Relaxed crystal structures

Ba2Mn2SnP4 (P-4m2), relaxed in r2SCAN:
{"group": "P-4m2", "cell": {"a": 4.011, "c": 13.422}, "sites": [["Mn", "1a", 0, 0, 0], ["Mn", "1b", 0.5, 0.5, 0], ["Sn", "1d", 0, 0, 0.5], ["P", "2g", 0, 0.5, 0.1025], ["P", "2g", 0, 0.5, 0.3816], ["Ba", "2g", 0, 0.5, 0.7544]]}

Ba2Mn2SnAs4 (P-4m2), relaxed in r2SCAN:
{"group": "P-4m2", "cell": {"a": 4.147, "c": 13.722}, "sites": [["Mn", "1a", 0, 0, 0], ["Mn", "1b", 0.5, 0.5, 0], ["Sn", "1d", 0, 0, 0.5], ["As", "2g", 0, 0.5, 0.1079], ["As", "2g", 0, 0.5, 0.3785], ["Ba", "2g", 0, 0.5, 0.7531]]}

BaMnSnP2 (Cmcm), relaxed in r2SCAN:
{"group": "Cmcm", "cell": {"a": 3.922, "b": 30.223, "c": 4.278}, "sites": [["Sn", "4c", 0, 0.0302, 0.25], ["P", "4c", 0, 0.5837, 0.25], ["Ba", "4c", 0, 0.8577, 0.25], ["P", "4c", 0, 0.7054, 0.25], ["Mn", "4c", 0, 0.2523, 0.25]]}

Na2MnSnP (P4/nmm), relaxed in r2SCAN:
{"group": "P4/nmm", "origin": 2, "cell": {"a": 4.057, "c": 13.457}, "sites": [["Na", "2c", 0.25, 0.25, 0.1834], ["Na", "2c", 0.25, 0.25, 0.6775], ["Mn", "2a", 0.75, 0.25, 0], ["Sn", "2c", 0.25, 0.25, 0.4497], ["P", "2c", 0.25, 0.25, 0.8969]]}

K2MnSnP (P-42m), relaxed in r2SCAN:
{"group": "P-42m", "cell": {"a": 6.254, "c": 14.581}, "sites": [["Mn", "1a", 0, 0, 0], ["Mn", "1d", 0.5, 0.5, 0], ["Mn", "2e", 0.5, 0, 0], ["P", "4n", 0.252, 0.252, 0.0871], ["K", "4n", 0.2326, 0.2326, 0.822], ["K", "4n", 0.3054, 0.3054, 0.339], ["Sn", "4n", 0.1721, 0.1721, 0.566]]}

Na3MnSnP3 (P-4m2), relaxed in r2SCAN:
{"group": "P-4m2", "cell": {"a": 4.019, "c": 21.064}, "sites": [["Mn", "1a", 0, 0, 0], ["Mn", "1b", 0.5, 0.5, 0], ["Sn", "2e", 0, 0, 0.3314], ["P", "2g", 0, 0.5, 0.0667], ["P", "2g", 0, 0.5, 0.7444], ["P", "2g", 0, 0.5, 0.4073], ["Na", "2g", 0, 0.5, 0.8833], ["Na", "2g", 0, 0.5, 0.2104], ["Na", "2g", 0, 0.5, 0.548]]}

Li3MnSnP3 (Pmmn), relaxed in r2SCAN:
{"group": "Pmmn", "origin": 1, "cell": {"a": 4.072, "b": 4.054, "c": 18.116}, "sites": [["Mn", "2a", 0, 0, -0.0014], ["Sn", "2a", 0, 0, 0.3315], ["Li", "2a", 0, 0, 0.158], ["Li", "2a", 0, 0, 0.8301], ["Li", "2a", 0, 0, 0.5136], ["P", "2b", 0, 0.5, 0.0757], ["P", "2b", 0, 0.5, 0.7533], ["P", "2b", 0, 0.5, 0.416]]}

Ba2Mn2SnAs4 (Ibam), relaxed in r2SCAN:
{"group": "Ibam", "cell": {"a": 5.885, "b": 11.968, "c": 13.699}, "sites": [["Sn", "4a", 0, 0, 0.25], ["Mn", "8g", 0, 0.2635, 0.25], ["As", "16k", 0.2353, 0.133, 0.136], ["Ba", "8j", 0.2407, 0.3794, 0]]}

Ba2Mn2SnAs4 (Pm), relaxed in r2SCAN:
{"group": "Pm", "cell": {"a": 7.771, "b": 4.362, "c": 7.618, "beta": 91.81}, "sites": [["Ba", "1a", 0, 0, 0], ["Ba", "1b", 0.5026, 0.5, 0.04], ["As", "1a", 0.3364, 0, 0.326], ["As", "1b", 0.8547, 0.5, 0.3111], ["As", "1a", 0.6448, 0, 0.7734], ["As", "1b", 0.1842, 0.5, 0.7587], ["Mn", "1a", 0.3331, 0, 0.6651], ["Mn", "1b", 0.1769, 0.5, 0.435], ["Sn", "1a", 0.6856, 0, 0.4444]]}
